Relaxed structures from a DFT study of CHF3 adsorbed on bare Si(100), with buckled dimers (p(2×2))

They can include metastable forms and reference structures, such as a clean host or a free molecule. Learned potentials proposed many of the starting structures, and made any amorphous part.

A slab (CF3H17Si56), relaxed in r2SCAN+rVV10 with the first 32 atoms held:
77
Lattice="10.8715 0 0 0 10.8715 0 0 0 26" pbc="T T F"
H 0.814 0.797 5.007
H 6.227 0.815 5
H 1.92 1.904 5.007
H 7.338 1.927 5
H 3.515 3.532 5.007
H 8.969 3.509 5
H 4.622 4.638 5.007
H 10.08 4.62 5
H 6.25 6.233 5.007
H 0.791 6.251 5
H 7.356 7.339 5.007
H 1.903 7.362 5
H 3.533 8.945 5
H 8.951 8.968 5.007
H 4.644 10.056 5
H 10.057 10.074 5.007
Si 0 0 5.929
Si 5.436 0 5.929
Si 2.718 2.718 5.929
Si 8.154 2.718 5.929
Si 0 5.436 5.929
Si 5.436 5.436 5.929
Si 2.718 8.154 5.929
Si 8.154 8.154 5.929
Si 4.077 1.359 7.287
Si 9.513 1.359 7.287
Si 1.359 4.077 7.287
Si 6.795 4.077 7.287
Si 4.077 6.795 7.287
Si 9.513 6.795 7.287
Si 1.359 9.513 7.287
Si 6.795 9.513 7.287
Si 8.144 0.009 8.644
Si 5.483 2.67 8.642
Si 10.825 2.766 8.642
Si 2.71 5.445 8.645
Si 8.165 5.427 8.643
Si 0.048 8.106 8.643
Si 5.388 8.202 8.642
Si 2.727 10.864 8.646
Si 1.334 1.385 9.901
Si 4.101 4.051 9.901
Si 6.773 6.819 9.896
Si 9.535 9.488 9.9
Si 6.817 1.336 10.1
Si 9.492 4.101 10.1
Si 1.384 6.774 10.101
Si 4.053 9.536 10.101
Si 2.718 2.718 11.231
Si 5.439 5.438 11.221
Si 8.152 8.152 11.227
Si 10.87 10.87 11.224
Si 5.433 0.002 11.51
Si 8.155 2.717 11.505
Si 0.004 5.436 11.508
Si 2.718 8.156 11.511
Si 9.666 1.363 12.758
Si 4.078 1.511 12.767
Si 1.357 3.927 12.766
Si 6.644 4.073 12.755
Si 4.23 6.792 12.753
Si 9.521 6.949 12.759
Si 6.793 9.364 12.759
Si 1.207 9.518 12.758
Si 2.017 0.703 13.498
Si 3.418 4.736 13.494
Si 7.468 6.126 13.484
Si 8.853 10.175 13.485
Si 0.442 2.275 14.223
Si 4.994 3.167 14.221
Si 5.893 7.696 14.204
Si 10.424 8.609 14.214
F 2.965 9.205 15.729
F 2.524 7.079 15.827
C 3.001 8.123 16.527
H 4.022 7.928 16.853
F 2.187 8.34 17.56

A slab (CF3H17Si56), relaxed in r2SCAN+rVV10 with the first 32 atoms held:
77
Lattice="10.8715 0 0 0 10.8715 0 0 0 26" pbc="T T F"
H 0.814 0.797 5.007
H 6.227 0.815 5
H 1.92 1.904 5.007
H 7.338 1.927 5
H 3.515 3.532 5.007
H 8.969 3.509 5
H 4.622 4.638 5.007
H 10.08 4.62 5
H 6.25 6.233 5.007
H 0.791 6.251 5
H 7.356 7.339 5.007
H 1.903 7.362 5
H 3.533 8.945 5
H 8.951 8.968 5.007
H 4.644 10.056 5
H 10.057 10.074 5.007
Si 0 0 5.929
Si 5.436 0 5.929
Si 2.718 2.718 5.929
Si 8.154 2.718 5.929
Si 0 5.436 5.929
Si 5.436 5.436 5.929
Si 2.718 8.154 5.929
Si 8.154 8.154 5.929
Si 4.077 1.359 7.287
Si 9.513 1.359 7.287
Si 1.359 4.077 7.287
Si 6.795 4.077 7.287
Si 4.077 6.795 7.287
Si 9.513 6.795 7.287
Si 1.359 9.513 7.287
Si 6.795 9.513 7.287
Si 8.146 0.009 8.645
Si 5.483 2.67 8.642
Si 10.824 2.766 8.642
Si 2.708 5.444 8.644
Si 8.162 5.428 8.645
Si 0.048 8.106 8.642
Si 5.389 8.202 8.642
Si 2.729 10.862 8.643
Si 1.337 1.382 9.897
Si 4.098 4.052 9.9
Si 6.771 6.821 9.901
Si 9.537 9.488 9.902
Si 6.819 1.338 10.101
Si 9.489 4.1 10.101
Si 1.381 6.771 10.1
Si 4.056 9.536 10.1
Si 0.003 0.002 11.222
Si 2.716 2.716 11.227
Si 5.433 5.435 11.223
Si 8.154 8.155 11.231
Si 5.439 0 11.507
Si 8.154 2.72 11.511
Si 10.869 5.437 11.509
Si 2.719 8.153 11.505
Si 9.664 1.356 12.754
Si 4.086 1.512 12.76
Si 1.356 3.927 12.759
Si 6.642 4.082 12.756
Si 4.229 6.798 12.758
Si 9.514 6.947 12.767
Si 6.793 9.362 12.767
Si 1.208 9.508 12.755
Si 2.032 0.689 13.486
Si 3.417 4.739 13.485
Si 7.452 6.138 13.496
Si 8.852 10.172 13.496
Si 0.458 2.259 14.205
Si 4.988 3.173 14.213
Si 5.878 7.709 14.222
Si 10.429 8.602 14.222
F 8.376 3.696 15.711
F 7.939 1.57 15.837
C 8.42 2.623 16.52
H 9.445 2.433 16.84
F 7.616 2.85 17.559

A slab (CF3H17Si56), relaxed in r2SCAN+rVV10 with the first 32 atoms held:
77
Lattice="10.8715 0 0 0 10.8715 0 0 0 26" pbc="T T F"
H 0.814 0.797 5.007
H 6.227 0.815 5
H 1.92 1.904 5.007
H 7.338 1.927 5
H 3.515 3.532 5.007
H 8.969 3.509 5
H 4.622 4.638 5.007
H 10.08 4.62 5
H 6.25 6.233 5.007
H 0.791 6.251 5
H 7.356 7.339 5.007
H 1.903 7.362 5
H 3.533 8.945 5
H 8.951 8.968 5.007
H 4.644 10.056 5
H 10.057 10.074 5.007
Si 0 0 5.929
Si 5.436 0 5.929
Si 2.718 2.718 5.929
Si 8.154 2.718 5.929
Si 0 5.436 5.929
Si 5.436 5.436 5.929
Si 2.718 8.154 5.929
Si 8.154 8.154 5.929
Si 4.077 1.359 7.287
Si 9.513 1.359 7.287
Si 1.359 4.077 7.287
Si 6.795 4.077 7.287
Si 4.077 6.795 7.287
Si 9.513 6.795 7.287
Si 1.359 9.513 7.287
Si 6.795 9.513 7.287
Si 8.146 0.01 8.644
Si 5.484 2.671 8.642
Si 10.823 2.766 8.642
Si 2.709 5.444 8.645
Si 8.162 5.428 8.645
Si 0.048 8.107 8.642
Si 5.388 8.201 8.642
Si 2.727 10.861 8.643
Si 1.335 1.382 9.896
Si 4.103 4.053 9.9
Si 6.77 6.82 9.901
Si 9.538 9.491 9.9
Si 6.819 1.338 10.1
Si 9.49 4.101 10.101
Si 1.381 6.771 10.1
Si 4.054 9.534 10.1
Si 0.002 0.003 11.226
Si 2.717 2.715 11.22
Si 5.436 5.437 11.231
Si 8.155 8.156 11.224
Si 5.437 0 11.505
Si 8.152 2.722 11.509
Si 10.87 5.437 11.511
Si 2.718 8.151 11.507
Si 9.662 1.363 12.759
Si 4.081 1.511 12.754
Si 1.363 3.925 12.751
Si 6.643 4.077 12.767
Si 4.228 6.798 12.765
Si 9.509 6.948 12.759
Si 6.792 9.361 12.758
Si 1.206 9.505 12.759
Si 2.029 0.688 13.483
Si 3.418 4.737 13.493
Si 7.452 6.138 13.498
Si 8.851 10.174 13.485
Si 0.46 2.262 14.204
Si 4.988 3.161 14.221
Si 5.88 7.713 14.222
Si 10.417 8.604 14.213
F 9.936 5.225 15.713
F 1.188 5.677 15.828
C 0.141 5.188 16.517
H 0.34 4.165 16.835
F 10.786 5.992 17.556

A slab (CF3H17Si56), relaxed in r2SCAN+rVV10 with the first 32 atoms held:
77
Lattice="10.8715 0 0 0 10.8715 0 0 0 26" pbc="T T F"
H 0.814 0.797 5.007
H 6.227 0.815 5
H 1.92 1.904 5.007
H 7.338 1.927 5
H 3.515 3.532 5.007
H 8.969 3.509 5
H 4.622 4.638 5.007
H 10.08 4.62 5
H 6.25 6.233 5.007
H 0.791 6.251 5
H 7.356 7.339 5.007
H 1.903 7.362 5
H 3.533 8.945 5
H 8.951 8.968 5.007
H 4.644 10.056 5
H 10.057 10.074 5.007
Si 0 0 5.929
Si 5.436 0 5.929
Si 2.718 2.718 5.929
Si 8.154 2.718 5.929
Si 0 5.436 5.929
Si 5.436 5.436 5.929
Si 2.718 8.154 5.929
Si 8.154 8.154 5.929
Si 4.077 1.359 7.287
Si 9.513 1.359 7.287
Si 1.359 4.077 7.287
Si 6.795 4.077 7.287
Si 4.077 6.795 7.287
Si 9.513 6.795 7.287
Si 1.359 9.513 7.287
Si 6.795 9.513 7.287
Si 8.146 0.009 8.646
Si 5.484 2.67 8.642
Si 10.824 2.766 8.642
Si 2.708 5.444 8.644
Si 8.162 5.428 8.645
Si 0.048 8.106 8.642
Si 5.389 8.202 8.642
Si 2.728 10.863 8.643
Si 1.336 1.383 9.897
Si 4.099 4.052 9.899
Si 6.771 6.821 9.901
Si 9.538 9.488 9.902
Si 6.82 1.338 10.101
Si 9.489 4.1 10.101
Si 1.381 6.772 10.1
Si 4.056 9.536 10.1
Si 0.002 0.003 11.224
Si 2.717 2.717 11.226
Si 5.434 5.435 11.223
Si 8.154 8.155 11.231
Si 5.44 -0.001 11.508
Si 8.155 2.719 11.511
Si 10.869 5.437 11.509
Si 2.72 8.153 11.505
Si 9.665 1.357 12.758
Si 4.086 1.512 12.758
Si 1.357 3.929 12.758
Si 6.643 4.081 12.756
Si 4.231 6.799 12.758
Si 9.513 6.946 12.765
Si 6.794 9.362 12.767
Si 1.209 9.508 12.756
Si 2.031 0.691 13.483
Si 3.418 4.74 13.482
Si 7.452 6.138 13.494
Si 8.853 10.174 13.499
Si 0.459 2.263 14.206
Si 4.988 3.173 14.213
Si 5.878 7.71 14.223
Si 10.429 8.601 14.22
F 8.009 1.871 15.796
F 8.503 3.987 15.751
C 8.476 2.893 16.533
H 9.477 2.668 16.904
F 7.622 3.115 17.532
